Relaxed structures: Imma MgB7(001) on P63mc InN(10-10)

1 cell of MgB7(001) on 3 of InN(10-10), with [100] along [0001]; the film is strained by +2.0% and −3.9% in the plane and +0.5% along its normal. The learned potential PET-MAD placed the film on the substrate, for up to three pairs of terminations. DFT then relaxed up to 6 Å on each side of the interface, with the rest of the substrate held and the rest of the film rigid, and the same atoms of each slab alone.

The interface (112 B, 48 In, 16 Mg and 48 N atoms), relaxed in r2SCAN+rVV10:
224
Lattice="0 5.723 0 -10.6212 0 0 0 0 53.76" pbc="T T F"
N -8.852 3.538 7.035
N -5.312 3.538 7.035
N -1.771 3.538 7.035
In -8.853 5.551 7.323
In -5.313 5.551 7.323
In -1.772 5.551 7.323
N -7.083 0.724 8.049
N -3.542 0.724 8.049
N -0.002 0.724 8.049
In -7.081 2.881 7.965
In -3.54 2.881 7.965
In 0 2.881 7.965
N -7.081 3.559 10.083
N -3.541 3.559 10.083
N -0.001 3.559 10.083
In -7.082 5.714 10.151
In -3.542 5.714 10.151
In -0.001 5.714 10.151
N -8.852 0.715 11.111
N -5.312 0.715 11.111
N -1.772 0.715 11.111
In -8.851 2.888 11.1
In -5.311 2.888 11.1
In -1.771 2.888 11.1
In -8.851 0.011 13.156
In -5.311 0.011 13.156
In -1.77 0.011 13.156
N -8.851 3.566 13.156
N -5.311 3.566 13.156
N -1.77 3.566 13.156
N -7.081 0.705 14.178
N -3.54 0.705 14.178
N 0 0.705 14.178
In -7.081 2.872 14.178
In -3.54 2.872 14.178
In 0 2.872 14.178
In -7.081 0.011 16.222
In -3.54 0.011 16.222
In 0 0.011 16.222
N -7.081 3.566 16.222
N -3.54 3.566 16.222
N 0 3.566 16.222
N -8.851 0.705 17.244
N -5.311 0.705 17.244
N -1.77 0.705 17.244
In -8.851 2.872 17.244
In -5.311 2.872 17.244
In -1.77 2.872 17.244
In -8.851 0.011 19.288
In -5.311 0.011 19.288
In -1.77 0.011 19.288
N -8.851 3.566 19.288
N -5.311 3.566 19.288
N -1.77 3.566 19.288
N -7.081 0.705 20.31
N -3.54 0.705 20.31
N 0 0.705 20.31
In -7.081 2.872 20.31
In -3.54 2.872 20.31
In 0 2.872 20.31
In -7.081 0.011 22.354
In -3.54 0.011 22.354
In 0 0.011 22.354
N -7.081 3.566 22.354
N -3.54 3.566 22.354
N 0 3.566 22.354
N -8.851 0.705 23.376
N -5.311 0.705 23.376
N -1.77 0.705 23.376
In -8.851 2.872 23.376
In -5.311 2.872 23.376
In -1.77 2.872 23.376
In -8.842 0.013 25.437
In -1.761 0.007 25.396
N -8.835 3.578 25.395
N -5.342 3.603 25.385
N -1.784 3.583 25.374
In -5.343 0.039 25.463
In -0.009 2.85 26.333
N -3.516 0.763 26.406
In -3.564 2.923 26.378
N -0.006 0.685 26.495
In -7.077 2.92 26.453
N -7.122 0.739 26.575
N -0.048 3.523 28.287
N -3.591 3.716 28.331
In -3.306 0.088 28.423
N -7.043 3.672 28.447
In -0.04 5.719 28.534
In -7.285 0.135 28.684
In -5.283 3.069 29.548
In -8.905 3.182 29.468
In -1.831 3.195 29.466
N -4.294 1.231 29.857
N -9.187 5.294 30.047
N -1.62 5.362 29.991
Mg -5.412 5.679 30.789
B -2.076 0.322 31.229
B -7.217 1.144 31.183
B -3.589 1.238 31.164
B -8.705 0.272 31.252
B -8.668 2.032 31.335
B -2.071 2.078 31.369
Mg -0.098 4.584 31.498
B -6.232 3.948 31.882
B -4.505 3.981 31.887
B -7.162 2.571 32.192
B -3.565 2.619 32.247
B -7.198 5.38 32.171
B -3.557 5.429 32.172
B -9.775 1.156 32.43
B -0.976 1.169 32.428
B -6.252 1.128 32.786
B -4.483 1.147 32.798
B -8.822 5.422 32.947
B -1.928 5.436 32.933
B -8.814 2.579 32.963
B -1.921 2.588 32.99
B -9.509 3.997 33.539
B -1.229 4.01 33.546
B -7.332 0.198 33.882
B -3.4 0.208 33.883
B -7.33 2.024 33.898
B -3.403 2.036 33.924
B -8.867 1.124 34.008
B -1.865 1.131 34.019
Mg -5.346 3.754 34.01
Mg -0.055 2.533 34.551
Mg -0.055 5.425 34.62
B -8.893 3.993 35.237
B -1.83 4 35.241
B -7.354 3.077 35.344
B -7.352 4.896 35.335
B -3.371 4.896 35.335
B -3.364 3.076 35.359
Mg -5.346 0.955 35.58
B -9.514 1.125 35.71
B -1.204 1.137 35.712
B -8.828 2.567 36.297
B -1.878 2.569 36.302
B -8.841 5.417 36.304
B -1.89 5.418 36.297
B -6.254 3.995 36.46
B -4.467 3.992 36.465
B -9.78 3.99 36.861
B -0.944 3.995 36.861
B -7.187 2.572 37.021
B -3.518 2.568 37.029
B -7.201 5.419 37.026
B -3.532 5.416 37.021
B -6.508 1.139 37.61
B -4.209 1.125 37.611
Mg -0.035 1.147 37.736
B -8.697 3.081 37.982
B -2.025 3.093 37.988
B -8.695 4.894 37.987
B -2.024 4.904 37.983
B -7.149 3.989 38.09
B -3.569 3.995 38.088
Mg -5.36 2.562 38.698
Mg -5.36 5.423 38.694
B -7.15 1.126 39.299
B -3.569 1.135 39.303
B -8.697 0.218 39.408
B -2.024 0.233 39.4
B -8.696 2.03 39.404
B -2.022 2.044 39.407
Mg -0.043 4.012 39.645
B -6.514 3.999 39.779
B -4.203 3.987 39.777
B -7.201 2.557 40.363
B -3.53 2.555 40.37
B -7.189 5.43 40.369
B -3.517 5.429 40.363
B -9.778 1.131 40.532
B -0.944 1.133 40.527
B -6.255 1.134 40.927
B -4.469 1.129 40.927
B -8.843 2.555 41.087
B -1.891 2.558 41.093
B -8.828 5.429 41.095
B -1.877 5.434 41.087
B -9.52 3.987 41.678
B -1.197 4.001 41.676
Mg -5.346 4.008 41.803
B -3.373 0.216 42.049
B -7.343 0.217 42.053
B -1.831 1.131 42.15
B -7.347 2.048 42.053
B -3.378 2.048 42.055
B -8.889 1.13 42.15
Mg -0.054 2.557 42.718
Mg -0.045 5.405 42.761
Mg -5.36 1.114 43.367
B -8.862 3.991 43.367
B -1.857 3.995 43.363
B -7.334 3.087 43.501
B -3.385 3.09 43.502
B -7.333 4.899 43.504
B -3.387 4.9 43.504
B -9.566 1.134 43.824
B -1.156 1.132 43.819
B -8.835 2.533 44.402
B -1.885 2.534 44.4
B -8.831 5.463 44.407
B -1.889 5.463 44.407
B -6.235 4 44.633
B -4.482 3.999 44.632
B -9.796 4.004 44.946
B -0.922 4.005 44.945
B -7.179 2.498 45.228
B -3.538 2.499 45.226
B -7.157 5.481 45.232
B -3.559 5.478 45.236
B -6.182 1.112 45.536
B -4.535 1.11 45.538
Mg -0.074 1.351 45.9
B -2.052 3.147 46.013
B -8.66 3.15 46.007
B -8.634 4.829 45.984
B -2.08 4.831 45.988
B -7.215 3.998 46.168
B -3.502 3.996 46.169
Mg -5.359 2.858 46.774

The strained slab of Imma MgB7(001) alone (112 B and 16 Mg atoms), relaxed in r2SCAN+rVV10:
128
Lattice="0 5.723 0 -10.6212 0 0 0 0 30.24" pbc="T T F"
Mg -5.368 5.59 6.823
B -7.148 1.213 7.654
B -3.588 1.214 7.653
B -8.617 2.052 7.753
B -2.119 2.053 7.753
B -8.563 0.407 7.853
B -2.174 0.408 7.855
Mg -0.057 3.479 7.916
B -6.196 4.033 8.306
B -4.54 4.033 8.305
B -7.129 2.661 8.615
B -3.606 2.662 8.616
B -7.143 5.428 8.584
B -3.594 5.428 8.584
B -9.771 1.157 8.838
B -0.965 1.157 8.838
B -6.234 1.174 9.231
B -4.502 1.175 9.231
B -8.806 2.613 9.399
B -1.929 2.614 9.398
B -8.827 5.406 9.374
B -1.909 5.406 9.375
B -9.524 4.01 9.98
B -1.212 4.01 9.98
B -7.34 0.237 10.318
B -3.396 0.237 10.317
B -7.345 2.04 10.323
B -3.39 2.039 10.326
B -8.866 1.14 10.437
B -1.87 1.143 10.438
Mg -5.365 3.67 10.381
Mg -0.055 2.566 11.039
Mg -0.06 5.454 11.014
B -8.905 4.001 11.669
B -1.831 4.002 11.669
B -7.371 3.087 11.768
B -3.361 3.084 11.773
B -7.369 4.906 11.759
B -3.371 4.903 11.757
Mg -5.369 0.886 12
B -9.522 1.128 12.134
B -1.211 1.14 12.137
B -8.835 2.57 12.721
B -1.886 2.572 12.727
B -8.848 5.42 12.728
B -1.898 5.421 12.721
B -6.262 3.998 12.885
B -4.475 3.995 12.89
B -9.787 3.993 13.285
B -0.952 3.998 13.285
B -7.195 2.575 13.445
B -3.54 5.419 13.445
B -3.526 2.571 13.453
B -7.209 5.422 13.451
B -6.516 1.142 14.034
B -4.217 1.128 14.036
Mg -0.043 1.15 14.16
B -8.705 3.084 14.406
B -2.033 3.096 14.412
B -8.703 4.896 14.411
B -2.032 4.907 14.408
B -7.157 3.992 14.515
B -3.577 3.998 14.512
Mg -5.368 2.565 15.122
Mg -5.368 5.426 15.118
B -7.158 1.129 15.723
B -3.577 1.138 15.727
B -8.705 0.221 15.832
B -2.031 0.236 15.824
B -8.704 2.033 15.829
B -2.03 2.047 15.832
Mg -0.051 4.015 16.069
B -6.522 4.002 16.204
B -4.211 3.99 16.201
B -7.209 2.56 16.788
B -3.538 2.558 16.795
B -7.197 5.433 16.794
B -3.525 5.432 16.788
B -9.786 1.134 16.956
B -0.951 1.136 16.951
B -6.263 1.137 17.352
B -4.477 1.132 17.352
B -8.851 2.558 17.512
B -1.899 2.561 17.517
B -8.836 5.432 17.52
B -1.884 5.437 17.512
B -9.527 3.99 18.102
B -1.205 4.004 18.101
Mg -5.354 4.011 18.227
B -7.351 0.22 18.477
B -3.381 0.219 18.474
B -7.355 2.051 18.477
B -3.385 2.051 18.479
B -8.897 1.133 18.575
B -1.839 1.134 18.574
Mg -0.062 2.56 19.142
Mg -0.053 5.409 19.185
Mg -5.367 1.117 19.792
B -8.87 3.994 19.791
B -1.865 3.998 19.788
B -7.341 3.091 19.926
B -3.393 3.093 19.927
B -7.341 4.902 19.929
B -3.395 4.903 19.928
B -9.573 1.137 20.248
B -1.164 1.135 20.244
B -8.843 2.536 20.827
B -1.893 2.537 20.825
B -8.839 5.466 20.831
B -1.897 5.466 20.832
B -6.242 4.003 21.057
B -4.49 4.002 21.057
B -9.804 4.007 21.37
B -0.929 4.008 21.369
B -7.187 2.501 21.653
B -3.545 2.502 21.65
B -7.165 5.484 21.657
B -3.567 5.481 21.66
B -6.189 1.115 21.961
B -4.543 1.113 21.963
Mg -0.082 1.354 22.325
B -2.06 3.149 22.438
B -8.668 3.153 22.431
B -8.642 4.832 22.408
B -2.088 4.834 22.412
B -7.222 4.001 22.593
B -3.51 3.999 22.593
Mg -5.367 2.861 23.199
